Relaxed surfaces of Rb2CrS3 (C2/c)

Miller indices refer to the conventional cell with roughly a = 12.1 Å, b = 8.7 Å, c = 6.5 Å, beta = 96.0°. A slab's termination, or an adsorbate's site, needn't be the most stable one. Unless it was free, the lattice is the bulk crystal's, which may come from another functional.

A (11-1) slab (6 Cr, 12 Rb and 18 S atoms, net moment 12 μB), relaxed in r2SCAN+rVV10 with the first 12 atoms held:
36
Lattice="7.2765 0 0 1.7307 9.1927 0 0 0 29.4149" pbc="T T F"
S 3.108 4.212 12.8
Rb 8.413 6.768 12.808
Rb 4.846 1.253 13.709
S 5.288 7.459 13.843
Cr 4.758 5.287 13.859
S 0.734 0.22 14.321
S 6.043 4.028 15.094
S 3.22 5.982 15.572
Cr 3.75 8.153 15.556
Rb 1.931 2.995 15.706
S 3.669 0.036 16.615
Rb 7.372 6.673 16.607
S 5.77 9.13 7.875
Rb 1.631 2.144 8.088
Rb 7.106 6.248 8.733
S 5.688 3.127 8.898
Cr 5.107 1.047 9.336
S 2.74 5.026 9.57
S 8.338 9.047 10.335
Cr 4.177 3.886 10.705
Rb 4.122 7.841 10.714
S 3.593 1.703 10.841
S 5.835 5.034 11.688
Rb 0.534 2.534 11.832
Rb 6.244 1.714 17.583
S 2.673 8.406 17.727
S 3.185 2.544 18.574
Cr 2.6 0.362 18.71
Rb 4.386 5.6 18.7
S 7.447 4.393 19.08
S 5.768 8.414 19.845
Cr 1.671 3.201 20.079
S 1.089 1.121 20.517
Rb 1.402 7.193 20.681
Rb 5.146 2.104 21.327
S 2.738 4.311 21.54

A (111) slab (6 Cr, 12 Rb and 18 S atoms, net moment 12 μB), relaxed in r2SCAN+rVV10:
36
Lattice="7.2765 0 0 -2.729 9.7253 0 0 0 29.476" pbc="T T F"
S 2.251 4.754 7.721
Rb -0.462 2.77 8.096
Rb 2.703 7.859 8.904
S 3.828 1.954 9.559
Cr 2.908 3.991 9.576
S 0.654 0.001 9.873
S 4.105 5.407 10.69
S 1.181 3.309 10.758
Cr 2.195 1.097 10.918
Rb -0.132 6.113 11.573
S 0.99 9.105 11.639
Rb 5.813 2.204 12.194
Rb 4.166 8.239 12.634
S 1.767 1.234 13.107
Rb 2.91 4.219 13.522
Cr 0.541 9.284 13.861
S 1.65 7.2 14.342
S -1.296 4.986 14.501
S 4.612 0.865 14.975
S -1.063 8.376 15.134
Cr 0.046 6.292 15.615
Rb 0.406 1.632 15.954
S 1.549 4.617 16.369
Rb 3.697 7.337 16.842
Rb 4.779 3.647 17.282
S -0.403 6.471 17.837
Rb 0.719 9.464 17.903
Cr 1.121 4.754 18.558
S 2.135 2.542 18.718
S 6.488 0.444 18.786
S 2.662 5.85 19.603
Cr 0.408 1.86 19.9
S -0.512 3.897 19.917
Rb -2.116 7.717 20.572
Rb 3.778 3.08 21.38
S 1.065 1.097 21.755

A (20-1) slab (6 Cr, 12 Rb and 18 S atoms, net moment 12 μB), relaxed in r2SCAN+rVV10:
36
Lattice="8.57 0 0 -4.285 8.315 0 0 0 28.5746" pbc="T T F"
Rb -1.471 7.426 8.207
S -0.115 0.58 8.525
S -0.167 4.388 8.498
Rb 3.063 5.689 8.779
S 2.893 2.394 9.041
Cr 0.756 2.476 9.065
Rb 5.815 1.727 10.128
S 5.871 5.108 10.78
S 0.664 6.802 10.793
Cr -0.525 4.911 10.884
S 0.228 2.817 11.201
Rb -2.935 8.202 11.689
Rb 3.014 3.982 12.391
S 4.111 0.888 13.027
S -0.255 5.162 13.241
Cr 0.724 7.171 13.208
S 2.879 7.179 13.44
Rb 7.165 2.15 13.894
Rb -2.88 6.165 14.68
S 1.406 1.136 15.134
S 4.54 3.153 15.333
Cr 3.561 1.144 15.367
S 0.174 7.427 15.548
Rb 1.271 4.333 16.183
Rb 7.22 0.113 16.886
S 4.057 5.498 17.373
Cr 4.81 3.404 17.691
S 3.621 1.513 17.782
S -1.586 3.207 17.795
Rb -1.53 6.588 18.446
Cr 3.529 5.839 19.51
S 1.392 5.921 19.534
Rb 1.222 2.626 19.795
S 4.4 7.736 20.049
S 4.452 3.928 20.077
Rb 5.756 0.889 20.367

A (31-1) slab (8 Cr, 16 Rb and 24 S atoms, net moment 16 μB), relaxed in r2SCAN+rVV10 with the first 22 atoms held:
48
Lattice="9.3542 0 0 0.1564 10.7349 0 0 0 28.3853" pbc="T T F"
Cr 5.476 9.644 12.012
S 3.243 9.608 12.127
Rb 8.616 5.337 12.229
Rb 2.823 2.085 12.325
S 5.771 3.62 12.32
S 6.475 7.888 12.835
Rb 9.424 9.423 12.829
Rb 3.63 6.171 12.925
S 9.003 1.9 13.027
Cr 6.771 1.863 13.142
S 5.409 0.298 13.974
S 1.409 4.311 14.412
Cr 0.047 2.746 15.243
S 7.169 2.709 15.358
Rb 3.344 9.173 15.46
Rb 6.905 5.921 15.556
S 0.499 7.456 15.55
S 1.047 0.989 16.066
Rb 3.995 2.524 16.06
Rb 7.712 10.007 16.156
S 3.731 5.736 16.258
Cr 1.499 5.699 16.373
S 2.489 7.343 8.003
S 8.678 5.484 8.785
Rb 4.29 1.321 8.937
Rb 8.32 8.729 9.015
Cr 1.418 5.864 9.177
S 1.696 10.516 9.328
Rb 5.378 5.628 9.421
Rb 9.011 2.359 9.694
S 2.516 4.095 9.778
S 5.018 8.796 9.77
Cr 2.783 8.745 9.952
S 1.426 7.24 10.937
S 6.642 0.494 11.12
S 0.176 4.115 17.266
S 5.548 8.104 17.448
Cr 4.191 6.599 18.433
S 4.302 0.514 18.608
S 1.957 6.548 18.615
Rb 7.161 2.25 18.691
Rb 1.597 9.716 18.965
S 5.278 4.828 19.058
Cr 5.557 9.48 19.208
Rb 2.528 3.288 19.448
Rb 8.008 6.615 19.37
S 7.65 9.86 19.6
S 4.485 8.001 20.383

A (001) slab (4 Cr, 8 Rb and 12 S atoms, net moment 8 μB), relaxed in r2SCAN+rVV10:
24
Lattice="7.2765 0 0 -2.2298 6.9264 0 0 0 28.5737" pbc="T T F"
S 3.344 3.32 7.927
Rb 4.853 0.004 8.692
S 1.004 1.081 9.578
Cr 2.405 2.728 9.716
Rb -1.347 4.547 9.661
S 1.789 4.464 10.94
S 3.987 2.147 11.18
Rb -0.287 1.869 12.513
Cr 3.347 3.71 12.705
S 4.7 5.398 12.794
Rb 0.484 6.653 12.894
S 1.67 3.816 14.186
S 4.375 2.383 14.387
Rb 3.332 6.473 15.679
S 1.345 0.801 15.779
Cr 2.698 2.489 15.868
Rb -0.944 4.33 16.061
S 2.058 4.052 17.394
S 4.256 1.735 17.634
Rb 0.116 1.652 18.912
Cr 3.64 3.471 18.858
S 5.041 5.119 18.995
Rb 1.192 6.195 19.882
S 2.701 2.879 20.647

A (11-2) slab (8 Cr, 16 Rb and 24 S atoms, net moment 16 μB), relaxed in r2SCAN+rVV10 with the first 16 atoms held:
48
Lattice="7.2765 0 0 -3.316 14.9464 0 0 0 27.3032" pbc="T T F"
Rb 1.136 6.231 11.87
Cr -1.296 12.901 11.936
Cr 4.758 4.489 12.384
Rb 2.325 11.16 12.45
S 6.043 2.897 13.144
S 5.288 6.549 13.073
S 0.353 13.575 13.287
Rb 1.931 1.722 13.387
Rb -0.7 9.417 13.916
S -2.437 12.511 14.017
S 3.22 4.591 14.23
S 2.465 8.242 14.16
Cr 3.75 6.65 14.919
Rb 2.867 14.926 14.854
Rb 0.096 4.908 15.433
Cr -0.788 13.185 15.367
Rb -0.005 7.129 7.783
S -1.457 10.107 7.94
S 4.582 2.436 8.084
S 2.827 5.588 8.25
Rb 3.507 12.269 8.813
Rb 0.747 2.698 8.88
Cr 4.145 4.181 9.189
Cr -0.396 10.636 9.7
S 0.241 12.722 10.001
S 5.916 4.995 10.229
Rb 4.187 7.941 10.182
S 1.046 9.131 10.257
Rb 4.794 0.713 10.871
S 3.096 3.674 11.093
S -2.613 14.463 11.18
S -1.922 10.815 11.32
S 3.153 0.325 15.984
S 0.528 11.623 16.124
S 5.413 7.465 16.21
Rb 3.714 10.426 16.432
S 0.185 2.009 17.046
Rb 4.321 3.198 17.121
S 2.592 6.145 17.075
S -2.326 13.364 17.302
Cr 1.627 0.503 17.603
Cr 4.363 6.958 18.114
Rb 0.485 8.442 18.423
Rb 1.685 13.816 18.49
S 5.681 5.551 19.053
S 3.926 8.704 19.219
S 2.689 1.032 19.363
Rb 1.236 4.01 19.521

A (110) slab (4 Cr, 8 Rb and 12 S atoms, net moment 8 μB), relaxed in r2SCAN+rVV10:
24
Lattice="6.4666 0 0 0.5617 7.2548 0 0 0 29.7258" pbc="T T F"
Rb 4.251 3.072 8.241
S 1.421 4.302 9.176
S 6.159 1.569 10.224
Rb 5.372 5.909 10.501
S 2.917 1.212 10.64
Cr 1.516 2.94 10.868
Cr 4.777 2.133 11.877
S 3.416 3.903 12.018
S 6.659 3.482 12.593
Rb 1.789 6.636 12.723
S 4.731 0.71 13.549
Rb 2.134 2.318 14.868
Rb 4.894 4.937 14.858
S 2.297 6.545 16.177
Rb 5.239 0.619 17.003
S 0.37 3.772 17.133
S 3.612 3.351 17.708
Cr 2.252 5.122 17.849
Cr 5.512 4.314 18.858
S 4.112 6.042 19.086
Rb 1.656 1.345 19.225
S 0.869 5.686 19.502
S 5.607 2.953 20.549
Rb 2.777 4.183 21.485

A (312) slab (10 Cr, 20 Rb and 30 S atoms, net moment 20 μB), relaxed in r2SCAN+rVV10 with the first 20 atoms held:
60
Lattice="10.1009 0 0 -1.6696 14.0374 0 0 0 26.5613" pbc="T T F"
S 1.593 4.592 11.255
S 5.548 12.141 11.418
Rb 4.19 2.71 11.624
S 2.324 13.37 11.747
S 6.971 8.877 12.526
Rb 6.775 5.5 12.649
S 3.747 10.106 12.855
S 9.372 3.618 13.019
Cr 6.045 10.765 13.109
Rb 7.582 0.776 13.193
Rb 1.417 0.812 13.368
Cr 1.284 4.86 13.452
S 8.058 12.007 13.543
S 3.582 5.519 13.706
Rb 0.554 10.125 13.912
S 0.358 6.749 14.035
S 5.005 2.255 14.814
Rb 3.139 12.916 14.938
S 1.781 3.484 15.143
S 5.737 11.034 15.307
S 0.159 11.08 7.672
S 5.668 2.773 7.809
Rb 2.888 4.894 8.057
S 2.284 8.107 8.169
Rb 3.251 0.027 8.495
Cr 1.741 10.11 8.698
Rb 7.608 0.265 8.794
S 3.57 11.396 8.922
S 9.036 4.51 8.962
Cr 6.825 4.018 9.116
Rb 5.754 9.02 9.148
S 5.68 5.762 9.665
S 0.468 1.413 10.236
Rb -1.21 12.094 10.502
Rb -0.489 7.338 10.618
S 7.295 2.716 10.823
Cr 9.655 3.318 10.802
S 1.281 10.149 10.845
Rb 3.229 7.428 11.249
Cr 3.275 11.506 11.177
Rb 4.1 8.198 15.312
Cr 4.054 4.12 15.384
S 6.048 5.476 15.716
S 0.034 12.909 15.739
Cr 7.776 12.307 15.759
Rb 7.819 8.287 15.943
Rb 8.54 3.531 16.059
S 8.531 0.175 16.325
S 1.649 9.863 16.896
Rb 1.576 6.605 17.413
Cr 0.504 11.607 17.445
S 3.76 4.23 17.639
S 8.395 11.115 17.599
Rb 1.391 1.323 17.768
Cr 5.588 5.515 17.863
Rb 5.748 1.561 18.066
S 5.045 7.518 18.392
Rb 4.441 10.732 18.504
S 1.661 12.852 18.752
S 7.17 4.546 18.889

A (511) slab (10 Cr, 20 Rb and 30 S atoms, net moment 20 μB), relaxed in r2SCAN+rVV10 with the first 24 atoms held:
60
Lattice="10.736 0 0 4.7079 14.5801 0 0 0 26.6088" pbc="T T F"
S 7.327 2.781 11.397
Rb 3.005 7.037 11.535
Cr 2.61 2.332 11.594
S 6.436 6.128 11.553
Rb 9.643 6.159 11.92
S 5.008 12.067 12.095
S 3.999 4.102 12.441
Rb 10.1 10.01 12.616
Cr 6.397 13.838 12.942
Rb 6.002 9.132 13.001
S 13.307 10.042 12.983
S 12.416 13.388 13.139
S 8.139 12.634 13.47
S 2.541 1.4 13.626
Rb 9.846 2.31 13.608
Cr 14.159 12.184 13.667
Rb 5.748 1.432 13.993
S 11.849 7.34 14.168
S 4.812 13.955 14.514
Rb 6.205 5.283 14.689
Cr 13.238 9.11 15.014
Rb 2.107 4.404 15.074
S 9.412 5.314 15.056
S 8.521 8.66 15.212
S 7.992 7.386 7.863
Rb 2.511 4.889 8.525
S 9.87 10.732 8.647
S 5.65 5.063 8.844
Rb 8.903 4.398 8.917
Cr 9.427 8.652 9.021
S 4.814 8.501 9.303
Rb 6.673 11.31 9.328
S 11.205 7.488 9.445
Cr 6.496 7.186 9.578
Rb 12.956 10.292 9.64
S 4.203 2.226 10.028
S 8.009 8.73 10.688
Rb 9.387 0.291 10.758
Cr 5.576 4.006 10.846
Rb 9.754 13.764 10.81
S 1.801 0.145 10.888
S 11.56 3.482 10.999
S 4.288 7.96 15.61
S 14.047 11.297 15.721
Cr 10.272 7.436 15.763
Rb 10.802 12.258 15.799
S 7.839 2.711 15.92
Rb 6.461 11.151 15.85
S 11.645 9.216 16.58
Rb 2.892 1.15 16.969
Cr 9.352 4.256 17.031
S 4.643 3.954 17.163
Rb 9.175 0.132 17.281
S 11.034 2.941 17.306
Cr 6.421 2.79 17.588
Rb 6.945 7.044 17.692
S 10.198 6.379 17.765
S 5.978 0.71 17.962
Rb 2.601 6.552 18.084
S 7.856 4.056 18.746

A (100) slab (4 Cr, 8 Rb and 12 S atoms, net moment 8 μB), relaxed in r2SCAN+rVV10:
24
Lattice="6.4666 0 0 0 8.57 0 0 0 25.425" pbc="T T F"
Rb 1.108 1.481 8.169
S 2.969 4.042 8.182
S 6.202 4.528 8.182
Rb 4.341 7.089 8.169
S 4.674 1.436 9.731
Cr 4.788 3.637 9.66
Cr 1.555 4.933 9.66
S 1.44 7.134 9.731
S 0.267 3.846 11.13
S 3.501 4.724 11.13
Rb 2.121 1.281 11.776
Rb 5.354 7.289 11.776
Rb 4.907 3.004 13.649
Rb 1.674 5.566 13.649
S 0.294 0.439 14.295
S 3.528 8.131 14.295
S 2.355 2.849 15.694
S 5.588 5.721 15.694
Cr 2.24 0.648 15.765
Cr 5.473 7.922 15.765
S 4.059 0.243 17.243
S 0.826 8.327 17.243
Rb 5.921 2.804 17.256
Rb 2.687 5.766 17.256

A (201) slab (6 Cr, 12 Rb and 18 S atoms, net moment 12 μB), relaxed in r2SCAN+rVV10:
36
Lattice="8.57 0 0 -4.285 9.147 0 0 0 28.1588" pbc="T T F"
Rb 6.576 0.05 8.251
S -0.442 7.247 8.311
S 0.264 3.342 8.863
Cr 0.553 5.573 9.231
S 2.608 6.073 9.378
Rb 2.805 1.275 9.707
Rb 5.573 6.393 10.088
S 5.716 2.777 10.756
S -0.222 0.556 10.887
Cr -0.674 2.949 10.894
S -0.279 5.324 11.255
Rb 1.393 8.041 11.966
Rb 2.902 4.355 12.188
Cr 0.62 0.44 12.986
S 2.798 0.534 12.995
S 0.182 2.769 12.967
S 4.616 7.205 13.13
Rb 5.622 1.983 13.965
Rb -1.337 5.583 14.194
S 8.239 0.361 15.029
S 4.103 4.797 15.192
S 1.487 7.032 15.163
Cr 3.665 7.126 15.173
Rb 1.383 3.211 15.971
Rb -1.393 8.672 16.193
S 4.564 2.242 16.904
Cr 4.959 4.617 17.265
S 4.507 7.01 17.272
S -1.431 4.789 17.403
Rb 7.282 1.173 18.07
Rb 1.48 6.291 18.452
S 1.677 1.493 18.781
Cr 3.732 1.993 18.927
S 4.021 4.224 19.296
S 4.727 0.319 19.848
Rb -2.291 7.516 19.907

A (311) slab (8 Cr, 16 Rb and 24 S atoms, net moment 16 μB), relaxed in r2SCAN+rVV10 with the first 22 atoms held:
48
Lattice="10.1009 0 0 -0.864 10.7012 0 0 0 26.8823" pbc="T T F"
Rb 0.593 2.247 11.439
Cr 3.499 5.07 11.415
S 1.201 5.738 11.643
S 4.277 0.4 11.701
Rb 7.002 9.067 11.884
Rb 0.837 8.927 11.996
S 7.502 1.554 12.237
S 4.425 6.892 12.18
Rb 8.109 5.046 12.442
Cr 5.203 2.223 12.465
S 3.191 3.454 12.929
S 10.012 0.294 13.953
Cr 7.999 1.525 14.417
Rb 4.229 9.404 14.44
S 5.7 2.194 14.645
S 7.913 7.557 14.703
Rb 1.401 5.522 14.886
Rb 5.336 5.382 14.998
S 8.925 3.348 15.181
S 1.036 8.711 15.239
Rb 2.508 1.501 15.443
Cr 8.839 9.38 15.467
S 0.716 7.387 7.85
S 7.13 8.827 7.828
Rb 6.727 5.571 8.353
Cr 9.099 8.581 8.667
Rb 7.888 1.29 8.912
Rb 3.017 2.018 8.943
S 9.738 3.979 8.865
S 2.971 5.179 9.205
Rb 3.604 8.43 9.322
S -0.238 10.464 9.399
Cr 0.641 5.796 9.479
S 8.82 7.079 10.236
S 5.493 3.792 10.882
S 6.845 10.657 16.001
S 3.519 7.37 16.646
Cr 1.596 8.653 17.403
S 2.475 3.985 17.483
Rb 8.734 6.019 17.56
S -0.734 9.27 17.677
Rb 0.085 1.73 17.939
Rb 5.314 2.458 17.97
S 2.6 10.47 18.018
Cr 3.24 5.868 18.215
Rb 5.611 8.878 18.53
S 1.522 7.062 19.033
S 5.209 5.622 19.054
